Relaxed crystal structures

HgIn6Te4 (P-1), relaxed in r2SCAN+rVV10:
{"group": "P-1", "cell": {"a": 6.362, "b": 6.349, "c": 8.645, "alpha": 95.02, "beta": 103.96, "gamma": 95.98}, "sites": [["Hg", "1a", 0, 0, 0], ["In", "2i", 0.1989, 0.9772, 0.3382], ["In", "2i", 0.315, 0.5261, 0.6685], ["In", "2i", 0.3175, 0.6836, 0.014], ["Te", "2i", 0.1857, 0.4732, 0.308], ["Te", "2i", 0.319, 0.036, 0.7001]]}

ZnIn3N4 (P-43m), relaxed in r2SCAN+rVV10:
{"group": "P-43m", "cell": {"a": 4.879}, "sites": [["Zn", "1a", 0, 0, 0], ["In", "3c", 0, 0.5, 0.5], ["N", "4e", 0.24, 0.24, 0.24]]}

In2BrCl2 (P4/mmm), relaxed in r2SCAN+rVV10:
{"group": "P4/mmm", "cell": {"a": 5.291, "c": 5.599}, "sites": [["In", "1a", 0, 0, 0], ["In", "1d", 0.5, 0.5, 0.5], ["Br", "1b", 0, 0, 0.5], ["Cl", "2f", 0, 0.5, 0]]}

MgIn4N5 (I-4), relaxed in r2SCAN+rVV10:
{"group": "I-4", "cell": {"a": 7.805, "c": 4.922}, "sites": [["Mg", "2a", 0, 0, 0], ["In", "8g", 0.3984, 0.2031, 0.0024], ["N", "2c", 0, 0.5, 0.25], ["N", "8g", 0.1958, 0.0973, 0.2436]]}

In2ClF2 (I4/mmm), relaxed in r2SCAN+rVV10:
{"group": "I4/mmm", "cell": {"a": 4.083, "c": 10.893}, "sites": [["In", "4e", 0, 0, 0.3678], ["Cl", "2a", 0, 0, 0], ["F", "4d", 0, 0.5, 0.25]]}

In2IF2 (I4/mmm), relaxed in r2SCAN+rVV10:
{"group": "I4/mmm", "cell": {"a": 4.006, "c": 13.322}, "sites": [["In", "4e", 0, 0, 0.3533], ["I", "2a", 0, 0, 0], ["F", "4d", 0, 0.5, 0.25]]}

In3BrCl3 (R3c), relaxed in r2SCAN+rVV10:
{"group": "R3c", "cell": {"a": 12.188, "c": 8.892}, "sites": [["In", "18b", 0.838, 0.0475, 0.4167], ["Br", "6a", 0, 0, 0.1814], ["Cl", "18b", 0.8944, 0.2563, 0.6594]]}

ZnIn5N6 (P31m), relaxed in r2SCAN+rVV10:
{"group": "P31m", "cell": {"a": 6.035, "c": 5.639}, "sites": [["Zn", "1a", 0, 0, 0], ["In", "2b", "1/3", "2/3", -0.002], ["In", "3c", 0.3258, 0, 0.5008], ["N", "1a", 0, 0, 0.3569], ["N", "2b", "1/3", "2/3", 0.3807], ["N", "3c", 0.3184, 0, 0.8832]]}

In3BrCl3 (Pm-3m), relaxed in r2SCAN+rVV10:
{"group": "Pm-3m", "cell": {"a": 6.002}, "sites": [["In", "3c", 0, 0.5, 0.5], ["Br", "1b", 0.5, 0.5, 0.5], ["Cl", "3d", 0.5, 0, 0]]}

In4SCl3 (Pm-3m), relaxed in r2SCAN+rVV10:
{"group": "Pm-3m", "cell": {"a": 6.095}, "sites": [["In", "1a", 0, 0, 0], ["In", "3c", 0, 0.5, 0.5], ["S", "1b", 0.5, 0.5, 0.5], ["Cl", "3d", 0.5, 0, 0]]}

In4O6F (P-43m), relaxed in r2SCAN+rVV10:
{"group": "P-43m", "cell": {"a": 5.162}, "sites": [["In", "4e", 0.2442, 0.2442, 0.2442], ["F", "1a", 0, 0, 0], ["O", "3c", 0, 0.5, 0.5], ["O", "3d", 0.5, 0, 0]]}

CaIn3N4 (P-43m), relaxed in r2SCAN+rVV10:
{"group": "P-43m", "cell": {"a": 5.067}, "sites": [["Ca", "1a", 0, 0, 0], ["In", "3c", 0, 0.5, 0.5], ["N", "4e", 0.2627, 0.2627, 0.2627]]}

NaIn2N2 (R-3m), relaxed in r2SCAN+rVV10:
{"group": "R-3m", "cell": {"a": 3.468, "c": 23.796}, "sites": [["Na", "3a", 0, 0, 0], ["In", "6c", 0, 0, 0.4377], ["N", "6c", 0, 0, 0.2627]]}

LiIn2N2 (R-3m), relaxed in r2SCAN+rVV10:
{"group": "R-3m", "cell": {"a": 3.434, "c": 22.068}, "sites": [["Li", "3a", 0, 0, 0], ["In", "6c", 0, 0, 0.4332], ["N", "6c", 0, 0, 0.2712]]}

CaIn2N2 (R-3m), relaxed in r2SCAN+rVV10:
{"group": "R-3m", "cell": {"a": 3.42, "c": 23.872}, "sites": [["Ca", "3a", 0, 0, 0], ["In", "6c", 0, 0, 0.4416], ["N", "6c", 0, 0, 0.2701]]}

NaCaIn4N4 (P2/m), relaxed in r2SCAN+rVV10:
{"group": "P2/m", "cell": {"a": 5.945, "b": 3.447, "c": 8.14, "beta": 104.31}, "sites": [["Ca", "1a", 0, 0, 0], ["Na", "1e", 0.5, 0.5, 0], ["In", "2m", 0.4435, 0, 0.3208], ["In", "2n", 0.9406, 0.5, 0.3214], ["N", "2m", 0.2596, 0, 0.7965], ["N", "2n", 0.7717, 0.5, 0.8052]]}
